Relaxed structures: P63/mcm Ti5Si3(0001) on F-43m GaP(111)B

1 cell of Ti5Si3(0001) on 4 of GaP(111)B, with [2-1-10] along [10-1]; the film is strained by +3.3% and +3.3% in the plane and −1.3% along its normal. The learned potential PET-MAD placed the film on the substrate, for up to three pairs of terminations. DFT then relaxed up to 6 Å on each side of the interface, with the rest of the substrate held and the rest of the film rigid, and the same atoms of each slab alone.

The strained slab of P63/mcm Ti5Si3(0001) alone (15 Si and 25 Ti atoms), relaxed in r2SCAN+rVV10:
40
Lattice="7.6854 0 0 -3.8427 6.6558 0 0 0 25.6" pbc="T T F"
Ti 1.269 3.218 7.194
Ti -2.576 5.436 7.194
Si 0.396 0.999 8.267
Si 3.625 3.571 8.269
Si -0.216 5.084 8.266
Ti 3.06 0.998 8.565
Ti -1.548 2.777 8.566
Ti 2.293 5.878 8.564
Ti 1.267 3.219 9.618
Ti -2.573 5.436 9.618
Ti 7.06 1 10.877
Ti 4.138 2.687 10.878
Ti 0.294 5.967 10.876
Si 2.104 1 10.976
Si -1.071 3.603 10.977
Si 2.772 5.051 10.975
Ti 1.27 3.219 12.171
Ti -2.574 5.437 12.171
Si 0.439 1 13.444
Ti 3.192 0.994 13.444
Ti 6.068 2.665 13.446
Si 3.605 3.607 13.445
Si -0.236 5.049 13.444
Ti 2.233 5.997 13.444
Ti 1.269 3.219 14.718
Ti -2.574 5.437 14.718
Ti 7.013 0.999 15.918
Ti 4.163 2.647 15.917
Ti 0.322 6.01 15.914
Si 2.08 1 15.959
Si -1.056 3.627 15.96
Si 2.787 5.028 15.958
Ti 1.271 3.219 17.391
Ti -2.575 5.437 17.39
Ti 3.258 1.002 18.288
Ti 6.044 2.61 18.292
Ti 2.199 6.053 18.288
Si 0.398 1.001 18.39
Si 3.631 3.569 18.389
Si -0.214 5.087 18.387

The interface (32 Ga, 32 P, 15 Si and 25 Ti atoms), relaxed in r2SCAN+rVV10:
104
Lattice="7.6854 0 0 -3.8427 6.6558 0 0 0 50.4" pbc="T T F"
Ga 1.921 1.27 7.416
Ga 0.139 4.359 7.413
Ga 3.709 4.362 7.413
P -0.211 2.099 7.516
P 4.053 2.099 7.515
P 1.922 5.79 7.517
P -1.918 5.549 7.584
Ga -0.006 2.216 9.907
Ga 3.852 2.216 9.907
Ga 1.924 5.557 9.908
Ga -1.919 5.549 9.995
P 3.851 0.005 10.733
P 7.681 0.006 10.733
P 1.923 3.329 10.721
P 5.765 3.322 10.733
Ga 0 0 13.076
Ga 3.843 0 13.076
Ga -1.921 3.328 13.076
Ga 1.921 3.328 13.076
P 1.921 1.109 13.861
P 5.764 1.109 13.861
P 0 4.437 13.861
P 3.843 4.437 13.861
Ga 1.921 1.109 16.214
Ga 5.764 1.109 16.214
Ga 0 4.437 16.214
Ga 3.843 4.437 16.214
P 0 2.219 16.998
P 3.843 2.219 16.998
P -1.921 5.546 16.998
P 1.921 5.546 16.998
Ga 0 2.219 19.352
Ga 3.843 2.219 19.352
Ga -1.921 5.546 19.352
Ga 1.921 5.546 19.352
P 0 0 20.136
P 3.843 0 20.136
P -1.921 3.328 20.136
P 1.921 3.328 20.136
Ga 0 0 22.489
Ga 3.843 0 22.489
Ga -1.921 3.328 22.489
Ga 1.921 3.328 22.489
P 1.921 1.109 23.274
P 5.764 1.109 23.274
P 0 4.437 23.274
P 3.843 4.437 23.274
Ga 1.913 1.087 25.622
Ga 5.758 1.09 25.584
Ga 3.828 4.439 25.626
Ga -0.011 4.445 25.678
P 3.852 2.198 26.33
P -0.026 2.177 26.39
P 1.935 5.577 26.449
P -1.964 5.547 26.468
Ga 3.905 2.135 28.659
Ga -0.091 2.165 28.732
Ga -1.951 5.558 28.846
Ga 1.99 5.616 28.836
P 1.928 3.291 29.191
P 5.707 3.313 29.608
P 0.005 6.633 29.603
P -0.003 0.055 30.034
Ga 2.016 3.437 31.427
Ti -0.945 2.313 31.648
Ti 2.567 0.305 31.695
Ti 3.619 6.243 32.835
Si 5.02 0.559 32.922
Si -1.997 4.613 32.92
Si 1.138 1.934 33.206
Ti 3.679 2.873 33.271
Ti 0.67 4.607 33.253
Ti 2.718 0.13 34.282
Ti -1.222 2.401 34.265
Si 0.32 0.527 35.456
Si 4.18 1.951 35.645
Ti 1.708 2.922 35.6
Si -0.369 4.575 35.639
Ti 4.604 4.567 35.554
Ti 1.681 6.256 35.55
Ti 2.634 0.137 36.827
Ti -1.169 2.334 36.828
Si 4.992 0.517 38.093
Si 1.15 1.959 38.092
Ti 3.62 2.907 38.092
Si -2.017 4.566 38.092
Ti 0.736 4.56 38.092
Ti 3.612 6.231 38.094
Ti 2.656 0.129 39.366
Ti -1.187 2.347 39.365
Si 0.331 0.538 40.608
Si 4.174 1.938 40.606
Ti 1.708 2.921 40.562
Si -0.376 4.566 40.606
Ti 4.557 4.565 40.565
Ti 1.707 6.213 40.564
Ti 2.657 0.129 42.038
Ti -1.188 2.348 42.038
Ti 3.586 2.964 42.936
Ti 0.802 4.569 42.936
Ti 3.588 6.176 42.94
Si 5.017 0.479 43.037
Si 1.173 1.997 43.035
Si -2.058 4.567 43.038

The interface (32 Ga, 32 P, 15 Si and 25 Ti atoms), relaxed in r2SCAN+rVV10:
104
Lattice="7.6854 0 0 -3.8427 6.6558 0 0 0 50.4" pbc="T T F"
Ga 1.921 1.27 7.114
Ga 0.139 4.359 7.112
Ga 3.709 4.362 7.112
P -0.211 2.099 7.214
P 4.053 2.099 7.213
P 1.922 5.79 7.216
P -1.918 5.549 7.282
Ga -0.006 2.216 9.605
Ga 3.852 2.216 9.606
Ga 1.924 5.557 9.607
Ga -1.919 5.549 9.694
P 3.851 0.005 10.432
P 7.681 0.006 10.431
P 1.923 3.329 10.42
P 5.765 3.322 10.431
Ga 0 0 12.775
Ga 3.843 0 12.775
Ga -1.921 3.328 12.775
Ga 1.921 3.328 12.775
P 1.921 1.109 13.559
P 5.764 1.109 13.559
P 0 4.437 13.559
P 3.843 4.437 13.559
Ga 1.921 1.109 15.913
Ga 5.764 1.109 15.913
Ga 0 4.437 15.913
Ga 3.843 4.437 15.913
P 0 2.219 16.697
P 3.843 2.219 16.697
P -1.921 5.546 16.697
P 1.921 5.546 16.697
Ga 0 2.219 19.05
Ga 3.843 2.219 19.05
Ga -1.921 5.546 19.05
Ga 1.921 5.546 19.05
P 0 0 19.835
P 3.843 0 19.835
P -1.921 3.328 19.835
P 1.921 3.328 19.835
Ga 0 0 22.188
Ga 3.843 0 22.188
Ga -1.921 3.328 22.188
Ga 1.921 3.328 22.188
P 1.921 1.109 22.972
P 5.764 1.109 22.972
P 0 4.437 22.972
P 3.843 4.437 22.972
Ga 1.952 1.096 25.343
Ga 5.764 1.106 25.274
Ga -0.025 4.413 25.343
Ga 3.837 4.467 25.342
P -0.011 2.16 26.083
P 3.896 2.234 26.081
P 1.879 5.58 26.082
P -1.921 5.543 26.188
Ga -0.031 2.079 28.432
Ga 3.973 2.253 28.429
Ga 1.822 5.634 28.43
Ga -1.921 5.54 28.589
P 1.92 3.322 28.833
P 3.755 0.129 29.47
P -1.762 3.331 29.473
P 3.771 6.505 29.471
Ti 5.765 1.103 30.805
Ga 1.925 3.325 31.043
Ti 2.962 0.477 32.108
Ti -1.06 3.845 32.112
Ti 3.867 5.641 32.11
Si 0.431 1.528 32.221
Si 4.223 2.926 32.222
Si 1.115 5.51 32.223
Ti 5.767 1.103 33.282
Ti 1.923 3.321 33.456
Ti 0.976 0.542 34.63
Si 3.439 1.499 34.604
Si -0.411 2.919 34.605
Ti 4.804 3.889 34.632
Ti -0.008 5.531 34.634
Si 2.742 5.543 34.606
Ti 5.766 1.102 35.847
Ti 1.923 3.32 35.911
Ti 2.88 0.549 37.146
Si 0.418 1.49 37.145
Si 4.261 2.932 37.145
Ti -0.954 3.88 37.145
Si 1.094 5.539 37.144
Ti 3.848 5.533 37.145
Ti 5.766 1.102 38.417
Ti 1.923 3.319 38.405
Si 3.409 1.509 39.636
Si -0.386 2.941 39.635
Si 2.753 5.511 39.635
Ti 0.957 0.548 39.659
Ti 4.811 3.868 39.658
Ti 0.011 5.544 39.658
Ti 5.77 1.102 40.917
Ti 1.921 3.321 41.095
Ti 2.893 0.521 41.99
Ti -0.983 3.891 41.987
Ti 3.864 5.56 41.989
Si 0.394 1.47 42.203
Si 4.293 2.92 42.199
Si 1.091 5.573 42.203
Ti 5.764 1.107 43.327

The strained slab of P63/mcm Ti5Si3(0001) alone (15 Si and 25 Ti atoms), relaxed in r2SCAN+rVV10:
40
Lattice="7.6854 0 0 -3.8427 6.6558 0 0 0 25.6" pbc="T T F"
Ti 5.768 1.094 6.598
Si 0.421 1.435 7.689
Si 4.304 2.952 7.689
Si 1.05 5.555 7.691
Ti 2.938 0.597 7.94
Ti -0.935 3.795 7.941
Ti 3.771 5.549 7.939
Ti 1.926 3.312 8.833
Ti 5.768 1.095 9.01
Ti 0.956 0.55 10.249
Ti 4.802 3.854 10.25
Si 3.421 1.508 10.316
Si -0.384 2.92 10.315
Ti 0.018 5.534 10.251
Si 2.739 5.511 10.315
Ti 5.768 1.095 11.524
Ti 1.926 3.313 11.529
Ti 2.882 0.542 12.802
Si 0.419 1.483 12.801
Si 4.263 2.925 12.8
Ti -0.953 3.873 12.8
Si 1.096 5.532 12.8
Ti 3.849 5.527 12.8
Ti 5.768 1.095 14.072
Ti 1.925 3.312 14.06
Ti 0.958 0.541 15.315
Si 3.41 1.503 15.291
Si -0.385 2.934 15.29
Ti 4.813 3.861 15.313
Ti 0.012 5.537 15.313
Si 2.755 5.504 15.29
Ti 5.771 1.095 16.572
Ti 1.923 3.314 16.75
Ti 2.894 0.514 17.645
Ti -0.982 3.884 17.642
Ti 3.865 5.553 17.644
Si 0.395 1.463 17.859
Si 4.294 2.914 17.855
Si 1.092 5.566 17.858
Ti 5.765 1.1 18.982
